Relaxed structures from a DFT study of these cases:
- atomic B on the Al-terminated Al3Ta(110) surface; 1.4 B atoms/nm²
- subsurface interstitial B under the Al-terminated Al3Ta(110) surface; 1.4 B atoms/nm²
- inward diffusion of B at the Al-terminated Al3Ta(110) surface; 1.4 B atoms/nm²
- outward diffusion of B at the Al-terminated Al3Ta(110) surface; 1.4 B atoms/nm²
- the transition state for diffusion of B into the Al-terminated Al3Ta(110) surface; 1.4 B atoms/nm²

They can include metastable forms, forms that only their symmetry keeps from distorting, and reference structures, such as a clean host or a free molecule. Many lattices were held, and may come from another functional. Learned potentials proposed many of the starting structures, and made any amorphous part.

A slab (42 Al, 1 B and 12 Ta atoms), relaxed in rev-vdW-DF2 with the first 18 atoms held:
55
Lattice="8.5481 0 0 -4.2741 8.1571 0 0 0 24.4" pbc="T T F"
Al 2.137 1.359 5.5
Al 6.411 1.359 5.5
Al -2.137 4.079 5.5
Al 2.137 4.079 5.5
Al -2.137 6.798 5.5
Al 2.137 6.798 5.5
Ta 0 0 6.859
Al 4.274 0 6.859
Al 0 2.719 6.859
Ta 4.274 2.719 6.859
Ta 0 5.438 6.859
Al 4.274 5.438 6.859
Al 2.137 1.359 8.219
Al 6.411 1.359 8.219
Al -2.137 4.079 8.219
Al 2.137 4.079 8.219
Al -2.137 6.798 8.219
Al 2.137 6.798 8.219
Al 0 0.004 9.591
Ta 4.274 0 9.601
Ta 0 2.72 9.615
Al 4.274 2.717 9.584
Al 0 5.435 9.588
Ta 4.274 5.439 9.605
Al 2.136 4.073 10.941
Al 6.411 4.073 10.941
Al -2.136 6.798 10.937
Al 2.136 6.798 10.937
Al 2.135 1.357 10.954
Al 6.413 1.357 10.954
Ta 0 0.007 12.328
Al 0 2.717 12.336
Ta 4.274 2.706 12.304
Ta 0 5.429 12.314
Al 4.274 5.446 12.298
Al 0 8.138 12.296
Al -2.14 4.087 13.642
Al 2.14 4.087 13.642
Al -2.141 6.802 13.634
Al 2.14 6.802 13.634
Al 2.122 1.361 13.681
Al 6.425 1.362 13.681
Ta 4.273 0.051 15.004
Ta 4.274 5.492 14.985
Ta -0.001 2.759 15.056
Al 4.273 2.834 15.088
Al -0.001 5.467 15.247
Al -0.001 0.034 15.305
Al -2.142 4.123 16.298
Al 2.141 4.123 16.298
Al -2.175 6.807 16.271
Al 2.174 6.807 16.271
Al 2.131 1.416 16.457
Al 6.415 1.416 16.457
B 4.273 1.376 16.713

A slab (42 Al, 1 B and 12 Ta atoms), relaxed in rev-vdW-DF2 with the first 18 atoms held:
55
Lattice="8.5481 0 0 -4.2741 8.1571 0 0 0 24.4" pbc="T T F"
Al 2.137 1.359 5.5
Al 6.411 1.359 5.5
Al -2.137 4.079 5.5
Al 2.137 4.079 5.5
Al -2.137 6.798 5.5
Al 2.137 6.798 5.5
Ta 0 0 6.859
Al 4.274 0 6.859
Al 0 2.719 6.859
Ta 4.274 2.719 6.859
Ta 0 5.438 6.859
Al 4.274 5.438 6.859
Al 2.137 1.359 8.219
Al 6.411 1.359 8.219
Al -2.137 4.079 8.219
Al 2.137 4.079 8.219
Al -2.137 6.798 8.219
Al 2.137 6.798 8.219
Ta 4.274 0.003 9.614
Al 8.547 0 9.586
Ta 0 2.719 9.604
Al 4.288 2.72 9.601
Al -0.012 5.438 9.587
Ta 4.274 5.436 9.599
Al 2.139 1.363 10.942
Al 6.409 1.36 10.946
Al 2.137 4.08 10.932
Al -2.134 6.798 10.931
Al 2.134 6.795 10.935
Al -2.135 4.075 10.982
Al 4.275 0.008 12.326
Al -0.006 2.711 12.293
Ta -0.013 5.429 12.316
Al 4.291 5.441 12.276
Ta 4.272 8.156 12.307
Ta 4.294 2.737 12.361
Al 2.171 1.345 13.636
Al 6.422 1.369 13.649
Al 2.127 4.054 13.624
Al -2.147 6.798 13.616
Al 2.106 6.814 13.623
Al -2.11 4.078 13.813
Ta 0.078 2.634 14.987
Ta 4.192 5.447 14.955
Ta -0.013 8.137 15.048
Al 0.04 5.401 15.162
Al 4.294 8.112 15.194
Al 4.395 2.748 15.368
Al 6.462 1.219 16.283
Al 2.162 1.301 16.268
Al 2.136 4.038 16.261
Al -2.161 6.641 16.259
Al 2.113 6.746 16.288
B 5.419 4.621 16.477
Al -1.369 3.708 16.872

A slab (42 Al, 1 B and 12 Ta atoms), relaxed in rev-vdW-DF2 with the first 18 atoms held:
55
Lattice="8.5481 0 0 -4.2741 8.1571 0 0 0 24.4" pbc="T T F"
Al 2.137 1.359 5.5
Al 6.411 1.359 5.5
Al -2.137 4.079 5.5
Al 2.137 4.079 5.5
Al -2.137 6.798 5.5
Al 2.137 6.798 5.5
Ta 0 0 6.859
Al 4.274 0 6.859
Al 0 2.719 6.859
Ta 4.274 2.719 6.859
Ta 0 5.438 6.859
Al 4.274 5.438 6.859
Al 2.137 1.359 8.219
Al 6.411 1.359 8.219
Al -2.137 4.079 8.219
Al 2.137 4.079 8.219
Al -2.137 6.798 8.219
Al 2.137 6.798 8.219
Al 8.546 0.001 9.585
Ta -0.001 2.721 9.599
Al 4.262 2.719 9.587
Al 0.015 5.437 9.602
Ta 4.274 5.439 9.604
Ta 0 8.154 9.614
Al 2.139 1.359 10.93
Al 6.408 1.363 10.935
Al 6.41 4.077 10.931
Al -2.135 6.794 10.942
Al 2.134 6.797 10.946
Al 2.139 4.082 10.984
Ta 8.545 0.001 12.306
Al 0.016 2.716 12.276
Ta 4.261 2.728 12.316
Al 4.267 5.446 12.292
Al -0.001 8.149 12.327
Ta 0.019 5.419 12.361
Al 6.377 1.342 13.623
Al 2.126 1.359 13.613
Al -2.149 4.103 13.623
Al -2.104 6.812 13.635
Al 2.147 6.787 13.649
Al 2.162 4.079 13.821
Ta 4.259 0.021 15.048
Ta -0.083 2.711 14.955
Ta 4.352 5.524 14.987
Al 0.02 0.045 15.192
Al 4.314 2.757 15.161
Al 0.123 5.41 15.369
Al 6.388 1.413 16.288
Al 2.115 1.513 16.256
Al -2.137 4.121 16.26
Al -2.112 6.855 16.268
Al 2.188 6.942 16.283
B 1.155 3.536 16.468
Al 2.908 4.458 16.874

A slab (42 Al, 1 B and 12 Ta atoms), relaxed in rev-vdW-DF2 with the first 18 atoms held:
55
Lattice="8.5481 0 0 -4.2741 8.1571 0 0 0 24.4" pbc="T T F"
Al 2.137 1.359 5.5
Al 6.411 1.359 5.5
Al -2.137 4.079 5.5
Al 2.137 4.079 5.5
Al -2.137 6.798 5.5
Al 2.137 6.798 5.5
Ta 0 0 6.859
Al 4.274 0 6.859
Al 0 2.719 6.859
Ta 4.274 2.719 6.859
Ta 0 5.438 6.859
Al 4.274 5.438 6.859
Al 2.137 1.359 8.219
Al 6.411 1.359 8.219
Al -2.137 4.079 8.219
Al 2.137 4.079 8.219
Al -2.137 6.798 8.219
Al 2.137 6.798 8.219
Al -4.273 8.154 9.536
Ta 4.274 0.002 9.601
Ta 0 2.716 9.621
Al 4.274 2.719 9.602
Al 0 5.435 9.599
Ta 4.274 5.436 9.623
Al 2.141 1.351 10.929
Al 6.406 1.351 10.929
Al -2.119 6.792 10.937
Al 2.119 6.791 10.937
Al -2.133 4.078 10.967
Al 2.133 4.078 10.967
Ta 4.274 8.108 12.21
Al 4.274 0.01 12.307
Al 0 2.781 12.346
Al 4.274 5.426 12.341
Ta 0 5.464 12.339
Ta 4.274 2.73 12.356
Al 2.185 1.406 13.699
Al 6.362 1.406 13.699
Al -2.131 4.145 13.715
Al 2.131 4.145 13.715
Al -2.137 6.832 13.65
Al 2.137 6.832 13.65
B -0.001 1.308 13.841
Ta 4.274 0.108 15.017
Ta 4.274 5.544 15.056
Al 4.274 2.833 15.266
Ta -0.001 2.865 15.3
Al -0.001 5.561 15.269
Al 0 0.087 15.635
Al -2.106 6.913 16.31
Al 2.105 6.913 16.31
Al 2.213 1.472 16.406
Al 6.334 1.472 16.406
Al -2.186 4.22 16.364
Al 2.185 4.22 16.364

A slab (42 Al, 1 B and 12 Ta atoms), relaxed in rev-vdW-DF2 with the first 18 atoms held:
55
Lattice="8.5481 0 0 -4.2741 8.1571 0 0 0 24.4" pbc="T T F"
Al 2.137 1.359 5.5
Al 6.411 1.359 5.5
Al -2.137 4.079 5.5
Al 2.137 4.079 5.5
Al -2.137 6.798 5.5
Al 2.137 6.798 5.5
Ta 0 0 6.859
Al 4.274 0 6.859
Al 0 2.719 6.859
Ta 4.274 2.719 6.859
Ta 0 5.438 6.859
Al 4.274 5.438 6.859
Al 2.137 1.359 8.219
Al 6.411 1.359 8.219
Al -2.137 4.079 8.219
Al 2.137 4.079 8.219
Al -2.137 6.798 8.219
Al 2.137 6.798 8.219
Ta 0 2.724 9.612
Al 4.274 2.721 9.59
Al 0.001 5.438 9.569
Ta 4.274 5.438 9.607
Ta 0 8.152 9.612
Al 4.274 8.155 9.59
Al 2.141 4.077 10.945
Al 6.406 4.077 10.944
Al -2.142 6.799 10.945
Al 2.141 6.799 10.945
Al 2.137 1.359 10.953
Al 6.411 1.359 10.952
Al 4.273 0.023 12.319
Al -0.001 2.695 12.318
Ta 4.274 2.725 12.315
Ta 0 5.438 12.312
Al 4.273 5.438 12.312
Ta 4.274 8.151 12.315
Al 2.137 1.359 13.67
Al 6.411 1.359 13.67
Al -2.141 4.097 13.668
Al 2.14 4.096 13.667
Al -2.141 6.778 13.668
Al 2.14 6.779 13.668
B 0.01 5.438 14.523
Ta 0.001 2.917 15.024
Ta 4.272 5.437 14.987
Ta 0.001 7.957 15.024
Al 0 0.075 15.232
Al 4.274 2.643 15.232
Al 2.138 1.358 16.325
Al 6.412 1.359 16.325
Al 2.241 4.074 16.328
Al 6.307 4.074 16.327
Al -2.241 6.8 16.327
Al 2.241 6.8 16.328
Al -0.001 5.437 16.674

A slab (42 Al, 1 B and 12 Ta atoms), relaxed in rev-vdW-DF2 with the first 18 atoms held:
55
Lattice="8.5481 0 0 -4.2741 8.1571 0 0 0 24.4" pbc="T T F"
Al 2.137 1.359 5.5
Al 6.411 1.359 5.5
Al -2.137 4.079 5.5
Al 2.137 4.079 5.5
Al -2.137 6.798 5.5
Al 2.137 6.798 5.5
Ta 0 0 6.859
Al 4.274 0 6.859
Al 0 2.719 6.859
Ta 4.274 2.719 6.859
Ta 0 5.438 6.859
Al 4.274 5.438 6.859
Al 2.137 1.359 8.219
Al 6.411 1.359 8.219
Al -2.137 4.079 8.219
Al 2.137 4.079 8.219
Al -2.137 6.798 8.219
Al 2.137 6.798 8.219
Al 4.275 2.828 9.537
Ta 0 8.085 9.542
Al 0.001 0.02 9.596
Al 0 5.403 9.611
Ta 4.274 5.484 9.64
Ta 0 2.725 9.656
Al 2.087 1.409 11.001
B 4.273 1.436 11.022
Al 6.46 1.409 11
Al -2.139 4.15 11.009
Al 2.139 4.15 11.009
Al -2.135 6.829 10.965
Al 2.135 6.829 10.965
Ta 0 0.101 12.349
Al 0 2.807 12.398
Ta 0 5.505 12.352
Al 4.275 5.576 12.366
Al 4.275 0.01 12.472
Ta 4.274 2.899 12.532
Al -2.107 4.197 13.734
Al 2.107 4.197 13.734
Al -2.138 6.903 13.712
Al 2.139 6.902 13.712
Al 2.128 1.479 13.764
Al 6.42 1.48 13.764
Ta 4.274 0.115 15.134
Ta 0 2.826 15.115
Ta 4.274 5.538 15.083
Al 0 0.102 15.314
Al 0 5.551 15.318
Al 4.274 2.826 15.434
Al 2.12 1.463 16.396
Al 6.428 1.463 16.396
Al -2.128 4.192 16.374
Al 2.128 4.192 16.374
Al -2.143 6.903 16.361
Al 2.142 6.904 16.361

A slab (42 Al, 1 B and 12 Ta atoms), relaxed in rev-vdW-DF2 with the first 18 atoms held:
55
Lattice="8.5481 0 0 -4.2741 8.1571 0 0 0 24.4" pbc="T T F"
Al 2.137 1.359 5.5
Al 6.411 1.359 5.5
Al -2.137 4.079 5.5
Al 2.137 4.079 5.5
Al -2.137 6.798 5.5
Al 2.137 6.798 5.5
Ta 0 0 6.859
Al 4.274 0 6.859
Al 0 2.719 6.859
Ta 4.274 2.719 6.859
Ta 0 5.438 6.859
Al 4.274 5.438 6.859
Al 2.137 1.359 8.219
Al 6.411 1.359 8.219
Al -2.137 4.079 8.219
Al 2.137 4.079 8.219
Al -2.137 6.798 8.219
Al 2.137 6.798 8.219
Ta 4.274 0.006 9.63
Ta -0.001 2.713 9.63
Al 4.269 2.722 9.594
Al 0.023 5.438 9.589
Ta 4.286 5.438 9.612
Al 4.269 8.154 9.594
Al -2.066 4.033 10.9
Al 2.117 4.041 10.918
Al -2.066 6.843 10.9
Al 2.118 6.834 10.919
Al 2.108 1.367 10.97
Al 6.382 1.352 10.97
Al 4.235 0.039 12.342
Al -0.039 2.68 12.342
Ta 4.215 2.793 12.332
Ta 0.043 5.438 12.336
Al 4.856 5.438 12.252
Ta 4.216 8.083 12.332
B 2.745 5.436 12.564
Al 2.068 1.319 13.669
Al 6.342 1.399 13.669
Al -2.109 4.056 13.728
Al -2.109 6.819 13.728
Al 2.007 3.93 13.849
Al 2.008 6.945 13.848
Ta 4.153 5.437 14.827
Ta 4.194 0.011 15.038
Ta -0.08 2.706 15.038
Al 4.206 2.735 15.3
Al -0.059 5.437 15.35
Al 4.206 8.14 15.299
Al 2.063 1.365 16.333
Al 6.337 1.353 16.334
Al 2.081 4.098 16.442
Al 6.311 4.105 16.359
Al -2.237 6.77 16.359
Al 2.081 6.777 16.441

A slab (42 Al, 1 B and 12 Ta atoms), relaxed in rev-vdW-DF2 with the first 18 atoms held:
55
Lattice="8.5481 0 0 -4.2741 8.1571 0 0 0 24.4" pbc="T T F"
Al 2.137 1.359 5.5
Al 6.411 1.359 5.5
Al -2.137 4.079 5.5
Al 2.137 4.079 5.5
Al -2.137 6.798 5.5
Al 2.137 6.798 5.5
Ta 0 0 6.859
Al 4.274 0 6.859
Al 0 2.719 6.859
Ta 4.274 2.719 6.859
Ta 0 5.438 6.859
Al 4.274 5.438 6.859
Al 2.137 1.359 8.219
Al 6.411 1.359 8.219
Al -2.137 4.079 8.219
Al 2.137 4.079 8.219
Al -2.137 6.798 8.219
Al 2.137 6.798 8.219
Ta 4.273 0.001 9.613
Ta 0 2.718 9.612
Al 4.271 2.721 9.596
Al -0.005 5.438 9.574
Ta 4.274 5.439 9.61
Al -4.268 8.155 9.593
Al 6.407 1.359 10.943
Al 2.139 4.082 10.943
Al 6.407 4.08 10.939
Al 2.14 6.797 10.917
Al 2.137 1.36 10.951
Al -2.14 6.799 10.951
Al 4.267 0.011 12.328
Al -0.005 2.71 12.316
Ta 4.268 2.726 12.334
Ta -0.004 5.44 12.28
Al 4.274 5.442 12.331
Ta -4.271 8.155 12.326
Al 6.414 1.367 13.637
Al 6.399 4.071 13.648
Al 2.137 6.803 13.58
Al 2.131 1.35 13.665
Al 2.121 4.052 13.657
Al -2.142 6.802 13.678
Ta -0.014 2.681 15.023
Al -0.016 5.387 15.012
Ta 4.209 5.469 15.036
Ta 0.095 8.108 15.04
Al 4.222 2.732 15.293
Al 4.182 8.124 15.32
B 2.17 6.661 15.757
Al 2.105 1.359 16.301
Al 6.401 1.352 16.28
Al -2.144 4.096 16.307
Al 2.062 4.255 16.363
Al -2.086 6.803 16.374
Al 0.596 6.362 17.472
